Relaxed structures from a DFT study of these cases:
- a (001) superlattice of perovskite SrTiO3 and BaTiO3; 1 and 1 cation planes in turn, stress-free
- perovskite BaTiO3; stress-free

They can include metastable forms, forms that only their symmetry keeps from distorting, and reference structures, such as a clean host or a free molecule. Many lattices were held, and may come from another functional. Learned potentials proposed many of the starting structures, and made any amorphous part.

A crystal, started in the perovskite structure (BaSrTi2O6), relaxed in PBEsol with the lattice free:
{"group": "Cm", "cell": {"a": 5.581, "b": 5.572, "c": 7.872, "beta": 90.13}, "sites": [["Ba", "2a", 0.0036, 0, 0.4984], ["O", "2a", 0.4894, 0, 0.0032], ["O", "2a", 0.4948, 0, 0.5056], ["O", "4b", 0.2415, 0.251, 0.2457], ["O", "4b", 0.242, 0.2512, 0.761], ["Sr", "2a", 0.0091, 0, 0.9972], ["Ti", "2a", 0.0116, 0.5, 0.2401], ["Ti", "2a", 0.0128, 0.5, 0.7496]]}

A crystal, started in the perovskite structure (BaSrTi2O6), relaxed in r2SCAN+rVV10 with the lattice free:
{"group": "Cm", "cell": {"a": 5.591, "b": 5.583, "c": 7.899, "beta": 90.14}, "sites": [["Ba", "2a", 0.003, 0, 0.4984], ["O", "2a", 0.4906, 0, 0.0035], ["O", "2a", 0.4956, 0, 0.5064], ["O", "4b", 0.242, 0.2514, 0.2449], ["O", "4b", 0.2423, 0.2516, 0.7617], ["Sr", "2a", 0.0071, 0, 0.9973], ["Ti", "2a", 0.0109, 0.5, 0.239], ["Ti", "2a", 0.0123, 0.5, 0.7495]]}

A crystal, started in the perovskite structure (BaSrTi2O6), relaxed in LDA with the lattice free:
{"group": "Cm", "cell": {"a": 5.522, "b": 5.518, "c": 7.794, "beta": 90.04}, "sites": [["Ba", "2a", 0.0038, 0, 0.4978], ["O", "2a", 0.4937, 0, 0.0005], ["O", "2a", 0.4977, 0, 0.502], ["O", "4b", 0.2459, 0.2504, 0.243], ["O", "4b", 0.246, 0.2505, 0.7588], ["Sr", "2a", 0.0077, 0, 0.9971], ["Ti", "2a", 0.0094, 0.5, 0.241], ["Ti", "2a", 0.01, 0.5, 0.7503]]}
